Crystal record: MnCu2NiTe4 (P-42m)

This crystal was built from MnCu3Te4 (P-43m; itself a constructed crystal) by replacing 33.3% of the Cu by Fe in an ordered pattern, then replacing Fe by Ni.

Method
r2SCAN: meta-GGA DFT (VASP), gave the structure
PBEsol: plane-wave DFT (VASP), relaxed for itself
PET-OMat-S: machine-learned potential, relaxed for itself

Computing times, on virtual CPUs of a shared Intel Xeon server
Method | k-points | One run
r2SCAN (VASP) | 6×4×4 | not given
PBEsol (VASP) | 6×4×4 | not given
HSE06 (VASP) | 3×2×2 | not given
PET-OMat-S | n/a | under 1 s on 1 CPU
PBEsol+DMFT (w2dynamics) | 6×6×6 | 12 min on 8 CPUs
One run is the wall time to compute the 16-atom cell from scratch, at fixed geometry with those k-points, plus any analysis of its bands, orbitals and charges, which differs between methods. DMFT's k-points and times are for primitive cells, which can have fewer atoms, and one run covers its bands and all the iterations of its loop.

r2SCAN tends to overstate a metal's moments. The formation energy's elemental references include antiferromagnetic fcc Mn. The density of states is a broadened average over interpolated bands, and can be 20% or more from the value at the Fermi level itself. Bulk MnCu2NiTe4 was computed with one antiparallel order, which can lower its symmetry. At its relaxed geometry under PBEsol, the parallel order ends within 15 meV per magnetic atom, so the true order is left open. That test may not hold for r2SCAN, which finds much larger moments.

Structure
data_MnCu2NiTe4
_symmetry_space_group_name_H-M 'P-42m'
_symmetry_Int_Tables_number 111
_cell_length_a 5.841
_cell_length_b 5.841
_cell_length_c 5.755
_cell_angle_alpha 90
_cell_angle_beta 90
_cell_angle_gamma 90
loop_
_atom_site_label
_atom_site_fract_x
_atom_site_fract_y
_atom_site_fract_z
Mn1 0.5 0.5 0.5
Ni1 0.5 0.5 0
Cu1 0 0.5 0.5
Te1 0.2424 0.7576 0.2298

Properties
Formation energy (eV/atom): r2SCAN gives −0.213, PBEsol gives −0.081, PET-OMat-S gives −0.129
Volume per atom (Å³): r2SCAN gives 24.54, PBEsol gives 22.99, PET-OMat-S gives 24.54
Bulk modulus (GPa): PET-OMat-S gives 21
Density of states within 0.4 eV of E_F (states/eV per atom): r2SCAN gives 0.59, PBEsol gives 0.66

It has no band gap in r2SCAN, and the states at the Fermi level are mainly Te p and Ni d. Dynamical mean-field theory (PBEsol+DMFT in w2dynamics; U = 6 eV and J = 0.76 eV on Mn d; U = 8.5 eV and J = 0.93 eV on Ni d; a static U of 2 eV on Te p) describes the paramagnet at 600 K. Such results depend on U and J, and some true Mott insulators stay metals. The paramagnet is a bad metal, in which d electrons of Mn scatter too strongly to form quasiparticles, so it has no mass enhancement. It has unscreened d moments of up to 3.4 μB.

Stability
At 0 K, PET-OMat-S finds no imaginary vibration in a supercell of 32 atoms.